Relaxed surfaces of RuCsC3N3 (P4bm)

Miller indices refer to the conventional cell with roughly a = 7.3 Å, c = 5.2 Å. A slab's termination, or an adsorbate's site, needn't be the most stable one. Unless it was free, the lattice is the bulk crystal's, which may come from another functional.

A (001) slab (12 C, 4 Cs, 12 N and 4 Ru atoms), relaxed in r2SCAN+rVV10 with the first 16 atoms held:
32
Lattice="7.3392 0 0 0 7.3392 0 0 0 24.7044" pbc="T T F"
C 3.67 0 10.148
C 0 3.67 10.148
Cs 0 0 10.844
Cs 3.67 3.67 10.844
N 3.67 0 11.319
N 0 3.67 11.319
Ru 3.67 0 13.407
C 2.251 1.418 13.395
N 5.095 1.425 13.386
N 1.425 2.244 13.386
C 5.921 2.251 13.395
Ru 0 3.67 13.407
C 1.418 5.088 13.395
N 5.914 5.095 13.386
N 2.244 5.914 13.386
C 5.088 5.921 13.395
C 2.246 1.423 8.239
N 5.09 1.421 8.237
N 1.421 2.249 8.237
C 5.916 2.246 8.239
C 1.423 5.093 8.239
N 5.918 5.09 8.237
N 2.249 5.918 8.237
C 5.093 5.916 8.239
Ru 3.67 0 8.287
Ru 0 3.67 8.287
C 3.67 0 15.372
C 0 3.67 15.372
Cs 0 0 15.767
Cs 3.67 3.67 15.767
N 3.67 0 16.545
N 0 3.67 16.545

A (100) slab (12 C, 4 Cs, 12 N and 4 Ru atoms), relaxed in r2SCAN+rVV10:
32
Lattice="5.1958 0 0 0 7.3392 0 0 0 31.8772" pbc="T T F"
N 5.173 4.553 8.934
C 5.171 5.637 9.371
C 1.923 0.003 10.46
N 3.095 0.006 10.478
Ru 5.176 7.315 10.507
Cs 2.588 3.719 10.552
C 5.176 1.544 11.773
N 0.022 6.102 12.003
N 5.191 2.359 12.614
C 0.026 5.226 12.776
Cs 2.651 0.088 14.11
Ru 0.032 3.723 14.109
C 1.969 3.722 14.112
N 3.139 3.726 14.118
C 0.02 2.247 15.464
N 0.015 5.083 15.596
N 0.015 1.413 16.282
C 0.02 5.917 16.413
Ru 0.032 0.053 17.769
C 1.969 0.052 17.765
N 3.139 0.056 17.759
Cs 2.651 3.758 17.767
C 0.026 1.556 19.101
N 5.191 6.028 19.263
N 0.022 2.432 19.875
C 5.176 5.214 20.104
Cs 2.588 0.049 21.326
Ru 5.176 3.645 21.37
C 1.923 3.673 21.418
N 3.095 3.676 21.399
C 5.171 1.967 22.506
N 5.173 0.884 22.943

A (110) slab (12 C, 4 Cs, 12 N and 4 Ru atoms), relaxed in r2SCAN+rVV10 with the first 16 atoms held:
32
Lattice="5.1958 0 0 0 10.3792 0 0 0 24.7535" pbc="T T F"
N 5.183 0.579 11.374
Ru 0.009 2.595 11.374
C 1.945 2.595 11.374
N 3.116 2.595 11.374
N 5.183 4.611 11.374
C 5.192 5.779 11.374
Ru 0.009 7.784 11.374
C 1.945 7.784 11.374
N 3.116 7.784 11.374
C 5.192 9.79 11.374
C 5.192 2.595 13.38
N 5.183 7.784 13.39
Cs 2.641 0 13.969
Cs 2.641 5.19 13.969
N 5.183 2.595 14.548
C 5.192 7.784 14.558
N 5.172 2.595 8.173
C 5.108 7.784 8.17
Cs 2.628 0.019 9.02
Cs 2.628 5.171 9.02
C 5.19 2.595 9.343
N 5.161 7.784 9.342
Ru 5.13 7.784 16.413
C 5.116 0.581 16.5
C 1.875 2.595 16.523
N 3.045 2.595 16.486
Ru 5.123 2.595 16.473
C 5.116 4.609 16.5
N 5.111 5.777 16.474
C 1.883 7.784 16.469
N 3.054 7.784 16.453
N 5.111 9.792 16.474

A (111) slab (18 C, 6 Cs, 18 N and 6 Ru atoms), relaxed in r2SCAN+rVV10 with the first 16 atoms held:
48
Lattice="8.9923 0 0 3.0022 8.4763 0 0 0 28.2147" pbc="T T F"
N 10.187 4.021 12.646
N 7.192 8.26 12.646
N 7.829 2.355 12.681
C 4.835 6.594 12.694
N 1.832 0.585 14.107
C 1.152 1.536 14.114
Cs 4.464 3.155 14.147
Ru 8.98 3.169 14.122
C 7.83 4.812 14.114
N 7.161 5.769 14.107
Ru 5.985 7.407 14.122
Cs 10.461 7.393 14.147
C 7.861 2.378 15.491
N 10.156 3.999 15.534
C 4.866 6.616 15.491
C 7.15 8.23 15.533
N 6.706 7.916 8.845
C 4.585 0.063 9.297
N 4.816 2.687 10.433
C 4.137 3.647 10.442
C 10.816 6.92 10.442
N 10.138 7.88 10.433
Ru 5.925 1.01 10.49
Ru 2.991 5.291 10.526
Cs 1.595 0.982 10.834
Cs 7.456 5.414 10.834
C 7.184 1.9 11.814
C 1.832 4.472 11.764
N 4.234 6.169 11.774
C 4.903 0.288 11.865
N 7.153 1.878 16.273
C 1.86 4.492 16.327
N 4.817 0.227 16.363
N 4.221 6.16 16.351
Ru 5.946 1.024 17.701
C 4.805 2.683 17.749
C 10.131 7.871 17.749
N 4.129 3.638 17.768
Ru 2.954 5.265 17.788
N 10.805 6.915 17.768
C 1.702 4.38 19.016
C 4.905 0.289 19.189
Cs 1.493 0.828 19.242
Cs 7.276 5.369 19.242
C 3.97 5.983 19.391
N 9.896 3.816 19.657
N 7.301 8.337 20.092
N 4.542 6.387 20.323
